Relaxed structures: C2/m SrBi2O4(100) on Pnma YAlO3(100)

3 cells of SrBi2O4(100) on 2 of YAlO3(100), with [011] along [010]; the film is strained by −0.6% and −2.5% in the plane and +1.4% along its normal. The learned potential PET-MAD placed the film on the substrate, for up to three pairs of terminations. DFT then relaxed up to 6 Å on each side of the interface, with the rest of the substrate held and the rest of the film rigid, and the same atoms of each slab alone.

The interface (28 Al, 24 Bi, 132 O, 12 Sr and 28 Y atoms), relaxed in r2SCAN+rVV10:
224
Lattice="0 7.3587 0 -10.336 0 0 0 0 50.4" pbc="T T F"
O -6.817 0.122 6.863
O -1.649 0.122 6.863
O -6.818 3.56 6.861
O -1.65 3.56 6.861
Y -7.61 5.521 7.516
Y -2.442 5.521 7.516
O -9.906 1.84 7.584
O -4.738 1.84 7.584
O -5.383 5.519 7.788
O -0.215 5.519 7.788
Al -5.29 0.093 7.864
Al -0.122 0.093 7.864
Y -7.716 1.843 7.943
Y -2.548 1.843 7.943
Al -5.291 3.587 7.863
Al -0.123 3.587 7.863
O -8.835 3.975 8.821
O -3.667 3.975 8.821
O -8.834 7.061 8.822
O -3.666 7.061 8.822
O -6.205 0.306 9.421
O -1.037 0.306 9.421
O -6.207 3.371 9.418
O -1.039 3.371 9.418
Y -10.219 5.519 10.131
Y -5.051 5.519 10.131
O -8.184 1.84 10.31
O -3.016 1.84 10.31
Al -7.756 0.017 10.42
Al -2.588 0.017 10.42
Al -7.756 3.662 10.421
Al -2.588 3.662 10.421
O -7.33 5.519 10.504
O -2.162 5.519 10.504
Y -5.219 1.84 10.748
Y -0.051 1.84 10.748
O -9.259 4.005 11.544
O -4.091 4.005 11.544
O -9.258 7.032 11.544
O -4.09 7.032 11.544
O -6.686 0.322 12.003
O -1.518 0.322 12.003
O -6.686 3.357 12.003
O -1.518 3.357 12.003
Y -7.813 5.519 12.825
Y -2.645 5.519 12.825
O -9.907 1.84 12.99
O -4.739 1.84 12.99
Al -5.168 0 13.101
Al 0 0 13.101
Al -5.168 3.679 13.101
Al 0 3.679 13.101
O -5.597 5.519 13.212
O -0.429 5.519 13.212
Y -7.691 1.84 13.377
Y -2.523 1.84 13.377
O -8.818 4.001 14.199
O -3.65 4.001 14.199
O -8.818 7.037 14.199
O -3.65 7.037 14.199
O -6.234 0.322 14.657
O -1.066 0.322 14.657
O -6.234 3.357 14.657
O -1.066 3.357 14.657
Y -10.275 5.519 15.479
Y -5.107 5.519 15.479
O -8.181 1.84 15.644
O -3.013 1.84 15.644
Al -7.752 0 15.755
Al -2.584 0 15.755
Al -7.752 3.679 15.755
Al -2.584 3.679 15.755
O -7.323 5.519 15.866
O -2.155 5.519 15.866
Y -5.229 1.84 16.031
Y -0.061 1.84 16.031
O -9.27 4.001 16.853
O -4.102 4.001 16.853
O -9.27 7.037 16.853
O -4.102 7.037 16.853
O -6.686 0.322 17.311
O -1.518 0.322 17.311
O -6.686 3.357 17.311
O -1.518 3.357 17.311
Y -7.813 5.519 18.133
Y -2.645 5.519 18.133
O -9.907 1.84 18.298
O -4.739 1.84 18.298
Al -5.168 0 18.409
Al 0 0 18.409
Al -5.168 3.679 18.409
Al 0 3.679 18.409
O -5.597 5.519 18.52
O -0.429 5.519 18.52
Y -7.691 1.84 18.685
Y -2.523 1.84 18.685
O -8.808 3.999 19.497
O -3.637 3.994 19.492
O -8.807 7.037 19.494
O -3.637 7.044 19.492
O -6.231 0.313 19.989
O -1.068 0.333 19.98
O -1.067 3.347 19.979
O -6.231 3.365 19.987
Y -10.279 5.516 20.747
Y -5.118 5.519 20.743
O -8.158 1.839 20.975
O -3.013 1.84 21.034
Al -7.746 3.681 21.096
Al -2.575 3.694 21.072
Al -2.577 7.344 21.072
Al -7.749 7.353 21.094
O -7.319 5.518 21.203
O -2.148 5.519 21.186
Y -5.299 1.84 21.391
Y -0.075 1.841 21.393
O -9.294 3.986 22.094
O -4.121 3.998 22.089
O -4.125 7.042 22.09
O -9.303 7.053 22.081
O -6.687 0.294 22.735
O -1.499 0.288 22.688
O -6.682 3.381 22.731
O -1.491 3.385 22.682
Y -7.775 5.503 23.514
Y -2.618 5.519 23.531
Al -5.049 3.771 23.631
Al -10.217 7.269 23.634
Al -5.055 7.268 23.634
O -4.914 1.842 23.678
Al -10.204 3.758 23.654
O -10.115 1.837 23.77
Y -2.708 1.849 23.918
O -5.595 5.519 23.939
O -0.452 5.513 23.934
Y -7.807 1.81 24.284
O -3.521 3.81 24.648
O -8.724 3.854 24.689
O -8.74 7.167 24.658
O -3.547 7.219 24.656
O -7.026 1.694 26.353
Bi -5.811 3.506 26.955
Bi -2.416 0.911 27.124
Bi -9.278 5.746 27.056
O -1.077 6.512 27.33
O -4.561 1.724 27.424
O -0.219 4.022 27.484
Bi -5.716 7.261 27.465
Bi -9.247 2.303 27.573
O -7.866 3.946 27.626
Bi -2.359 4.758 27.623
O -3.627 6.661 27.77
O -5.338 4.046 28.896
O -1.919 1.595 28.965
O -8.885 6.469 28.95
O -5.838 0.092 29.47
O -9.1 2.342 29.586
O -2.206 4.862 29.625
Sr -4.318 1.964 30.13
Sr -7.743 4.373 30.149
Sr -0.835 6.841 30.14
Sr -4.398 5.533 30.697
Sr -7.869 0.546 30.788
Sr -0.933 3.03 30.768
O -3.025 0.118 31.337
O -6.455 2.551 31.343
O -9.887 5.007 31.344
O -10.166 0.955 31.915
O -3.275 3.408 31.915
O -6.721 5.861 31.915
Bi -2.944 0.199 33.351
Bi -6.389 2.652 33.351
Bi -9.835 5.105 33.351
O -7.644 0.866 33.512
O -0.753 3.319 33.512
O -4.198 5.772 33.512
O -5.08 0.835 33.565
O -8.525 3.287 33.565
O -1.635 5.74 33.565
Bi -9.755 1.538 33.836
Bi -2.865 3.99 33.836
Bi -6.31 6.443 33.836
Bi -4.497 1.662 36.749
Bi -7.942 4.115 36.749
Bi -1.051 6.568 36.749
O -9.175 2.365 37.02
O -2.284 4.818 37.02
O -5.729 7.271 37.02
O -6.612 2.332 37.075
O -10.057 4.785 37.075
O -3.166 7.237 37.075
Bi -7.864 0.547 37.236
Bi -0.973 2.999 37.236
Bi -4.419 5.452 37.236
O -4.085 2.244 38.669
O -7.531 4.696 38.669
O -0.64 7.149 38.669
O -7.791 0.643 39.25
O -0.9 3.096 39.25
O -4.346 5.549 39.25
Sr -2.962 0.162 39.839
Sr -6.407 2.615 39.839
Sr -9.852 5.067 39.839
Sr -9.95 1.254 40.444
Sr -3.059 3.707 40.444
Sr -6.504 6.16 40.444
O -5.117 0.775 41.023
O -8.562 3.228 41.023
O -1.671 5.681 41.023
O -1.949 1.616 41.621
O -5.395 4.069 41.621
O -8.84 6.522 41.621
Bi -5.047 0.856 43.037
Bi -8.492 3.309 43.037
Bi -1.602 5.762 43.037
O -9.751 1.533 43.178
O -7.188 1.49 43.193
O -0.297 3.943 43.193
O -2.86 3.986 43.178
O -6.305 6.439 43.178
O -3.743 6.396 43.193
Bi -1.525 2.216 43.52
Bi -4.97 4.669 43.52
Bi -8.415 7.122 43.52

The strained slab of C2/m SrBi2O4(100) alone (24 Bi, 48 O and 12 Sr atoms), relaxed in r2SCAN+rVV10:
84
Lattice="0 7.3587 0 -10.336 0 0 0 0 30.24" pbc="T T F"
Bi -2.414 0.935 6.878
Bi -5.86 3.387 6.878
Bi -9.305 5.84 6.878
O -7.079 1.668 7.229
O -0.188 4.121 7.23
O -3.633 6.574 7.229
O -4.511 1.632 7.255
O -7.957 4.086 7.255
O -1.066 6.539 7.255
Bi -9.22 2.305 7.408
Bi -2.329 4.758 7.408
Bi -5.775 7.211 7.408
O -1.958 1.58 8.756
O -5.403 4.033 8.756
O -8.848 6.486 8.756
O -9.138 2.406 9.413
O -2.248 4.86 9.413
O -5.693 7.312 9.413
Sr -4.303 1.933 9.96
Sr -7.748 4.386 9.96
Sr -0.857 6.839 9.96
Sr -7.845 0.57 10.586
Sr -0.954 3.023 10.586
Sr -4.399 5.476 10.586
O -3.013 0.096 11.165
O -6.458 2.549 11.165
O -9.903 5.002 11.165
O -10.171 0.94 11.741
O -3.281 3.393 11.741
O -6.726 5.846 11.741
Bi -2.949 0.185 13.176
Bi -6.395 2.638 13.176
Bi -9.84 5.09 13.176
O -7.649 0.851 13.337
O -0.758 3.304 13.337
O -4.204 5.757 13.337
O -5.085 0.82 13.39
O -8.531 3.273 13.39
O -1.64 5.726 13.39
Bi -9.761 1.523 13.662
Bi -2.87 3.976 13.662
Bi -6.315 6.429 13.662
Bi -4.502 1.648 16.575
Bi -7.947 4.101 16.575
Bi -1.057 6.554 16.575
O -9.18 2.35 16.845
O -2.29 4.803 16.845
O -5.735 7.256 16.845
O -6.617 2.317 16.901
O -10.062 4.77 16.901
O -3.172 7.223 16.901
Bi -7.87 0.532 17.061
Bi -0.979 2.985 17.061
Bi -4.424 5.438 17.061
O -4.091 2.229 18.495
O -7.536 4.682 18.495
O -0.645 7.135 18.495
O -7.796 0.628 19.076
O -0.906 3.081 19.076
O -4.351 5.534 19.076
Sr -2.967 0.147 19.664
Sr -6.412 2.6 19.664
Sr -9.858 5.053 19.664
Sr -9.955 1.24 20.27
Sr -3.065 3.692 20.27
Sr -6.51 6.145 20.27
O -5.122 0.76 20.849
O -8.567 3.213 20.849
O -1.677 5.666 20.849
O -1.955 1.602 21.446
O -5.4 4.055 21.446
O -8.845 6.508 21.446
Bi -5.053 0.842 22.862
Bi -8.498 3.295 22.862
Bi -1.607 5.748 22.862
O -9.756 1.519 23.004
O -7.193 1.475 23.019
O -0.303 3.928 23.019
O -2.865 3.971 23.004
O -6.311 6.424 23.004
O -3.748 6.381 23.019
Bi -1.53 2.201 23.345
Bi -4.976 4.654 23.345
Bi -8.421 7.107 23.345
